Relaxed point defects in V2ZnC (P63/mmc)

Each is one defect in a periodic cell, named by the atoms that it adds and removes. Nearby atoms may have rearranged, and its site needn't be the most stable one. Unless it was free, the lattice is the bulk crystal's, which may come from another functional.

One C vacancy (C23V48Zn24), relaxed in r2SCAN:
95
Lattice="-8.6764 -5.0093 0 8.6764 -5.0093 0 0 0 13.0223" pbc="T T T"
C -1.436 -7.531 0
C 1.436 -7.531 0
C -5.804 -5.009 0
C -2.892 -5.009 0
C 0 -5.009 0
C 2.892 -5.009 0
C 5.804 -5.009 0
C -4.338 -2.505 0
C -1.436 -2.488 0
C 1.436 -2.488 0
C 4.338 -2.505 0
V -2.888 -6.689 1.093
V 0 -6.698 1.091
V 2.888 -6.689 1.093
V -7.305 -4.217 1.106
V -4.348 -4.173 1.093
V -1.439 -4.166 1.093
V 1.439 -4.166 1.093
V 4.348 -4.173 1.093
V 7.305 -4.217 1.106
V -2.876 -1.66 1.091
V 2.876 -1.66 1.091
V 0 -1.584 1.106
Zn -5.798 -3.347 3.237
Zn 0 -3.324 3.237
Zn 5.798 -3.347 3.237
Zn 0 -8.32 3.267
Zn -4.333 -5.845 3.252
Zn -1.448 -5.839 3.252
Zn 1.448 -5.839 3.252
Zn 4.333 -5.845 3.252
Zn -2.896 -3.343 3.252
Zn 2.896 -3.343 3.252
Zn -1.471 -0.849 3.267
Zn 1.471 -0.849 3.267
V -2.891 -6.679 5.412
V 0 -6.678 5.416
V 2.891 -6.679 5.412
V -7.231 -4.175 5.419
V -4.339 -4.176 5.412
V -1.447 -4.173 5.412
V 1.447 -4.173 5.412
V 4.339 -4.176 5.412
V 7.231 -4.175 5.419
V -2.893 -1.67 5.416
V 0 -1.669 5.419
V 2.893 -1.67 5.416
C -1.447 -7.513 6.511
C 1.447 -7.513 6.511
C -5.783 -5.009 6.511
C -2.892 -5.009 6.511
C 0 -5.009 6.511
C 2.892 -5.009 6.511
C 5.783 -5.009 6.511
C -4.338 -2.505 6.511
C -1.447 -2.505 6.511
C 1.447 -2.505 6.511
C 4.338 -2.505 6.511
C 0 0 6.511
V 0 -8.35 7.604
V -4.339 -5.843 7.611
V -1.447 -5.846 7.611
V 1.447 -5.846 7.611
V 4.339 -5.843 7.611
V -5.783 -3.339 7.606
V -2.891 -3.339 7.611
V 0 -3.341 7.606
V 2.891 -3.339 7.611
V 5.783 -3.339 7.606
V -1.445 -0.834 7.604
V 1.445 -0.834 7.604
Zn -2.896 -6.675 9.77
Zn 0 -6.695 9.785
Zn 2.896 -6.675 9.77
Zn -7.205 -4.16 9.756
Zn -4.333 -4.173 9.77
Zn -1.448 -4.179 9.77
Zn 1.448 -4.179 9.77
Zn 4.333 -4.173 9.77
Zn 7.205 -4.16 9.756
Zn -2.878 -1.662 9.785
Zn 0 -1.699 9.756
Zn 2.878 -1.662 9.785
V 0 -8.435 11.916
V -1.439 -5.852 11.929
V 1.439 -5.852 11.929
V -4.348 -5.846 11.929
V 4.348 -5.846 11.929
V -5.801 -3.349 11.931
V -2.888 -3.33 11.929
V 0 -3.32 11.931
V 2.888 -3.33 11.929
V 5.801 -3.349 11.931
V -1.372 -0.792 11.916
V 1.372 -0.792 11.916
